Relaxed crystal structures

Eu6N3I2Cl (P-3m1), relaxed in r2SCAN:
{"group": "P-3m1", "cell": {"a": 3.836, "c": 22.151}, "sites": [["Eu", "2c", 0, 0, 0.2872], ["Eu", "2d", "1/3", "2/3", 0.0589], ["Eu", "2d", "1/3", "2/3", 0.5947], ["N", "1a", 0, 0, 0], ["N", "2d", "1/3", "2/3", 0.3465], ["I", "2d", "1/3", "2/3", 0.8269], ["Cl", "1b", 0, 0, 0.5]]}

Eu6Sn2NCl (Fm-3m), relaxed in r2SCAN:
{"group": "Fm-3m", "cell": {"a": 10.478}, "sites": [["Eu", "24e", 0.2336, 0, 0], ["Sn", "8c", 0.25, 0.25, 0.25], ["N", "4a", 0, 0, 0], ["Cl", "4b", 0.5, 0.5, 0.5]]}

Eu4N3Cl (R-3m), relaxed in r2SCAN:
{"group": "R-3m", "cell": {"a": 3.637, "c": 38.824}, "sites": [["Eu", "6c", 0, 0, 0.1301], ["Eu", "6c", 0, 0, 0.3903], ["N", "6c", 0, 0, 0.2461], ["N", "3b", 0, 0, 0.5], ["Cl", "3a", 0, 0, 0]]}

Eu6In2HCl (Fm-3m), relaxed in r2SCAN:
{"group": "Fm-3m", "cell": {"a": 10.565}, "sites": [["Eu", "24e", 0.2368, 0, 0], ["In", "8c", 0.25, 0.25, 0.25], ["H", "4a", 0, 0, 0], ["Cl", "4b", 0.5, 0.5, 0.5]]}

Eu2PCl (R-3m), relaxed in r2SCAN:
{"group": "R-3m", "cell": {"a": 4.27, "c": 20.678}, "sites": [["Eu", "6c", 0, 0, 0.2581], ["P", "3a", 0, 0, 0], ["Cl", "3b", 0, 0, 0.5]]}

EuYbPCl (R3m), relaxed in r2SCAN:
{"group": "R3m", "cell": {"a": 4.158, "c": 20.203}, "sites": [["Eu", "3a", 0, 0, 0.2538], ["Yb", "3a", 0, 0, 0.7369], ["P", "3a", 0, 0, 0.0006], ["Cl", "3a", 0, 0, 0.492]]}

EuYbPCl (R-3m), relaxed in r2SCAN:
{"group": "R-3m", "cell": {"a": 4.155, "c": 40.416}, "sites": [["Eu", "6c", 0, 0, 0.3725], ["Yb", "6c", 0, 0, 0.131], ["P", "3a", 0, 0, 0], ["P", "3b", 0, 0, 0.5], ["Cl", "6c", 0, 0, 0.2459]]}

EuYbPCl (P-3m1), relaxed in r2SCAN:
{"group": "P-3m1", "cell": {"a": 4.132, "c": 13.908}, "sites": [["Eu", "2d", "1/3", "2/3", 0.1141], ["Yb", "2d", "1/3", "2/3", 0.3963], ["P", "1a", 0, 0, 0], ["P", "1b", 0, 0, 0.5], ["Cl", "2d", "1/3", "2/3", 0.7372]]}
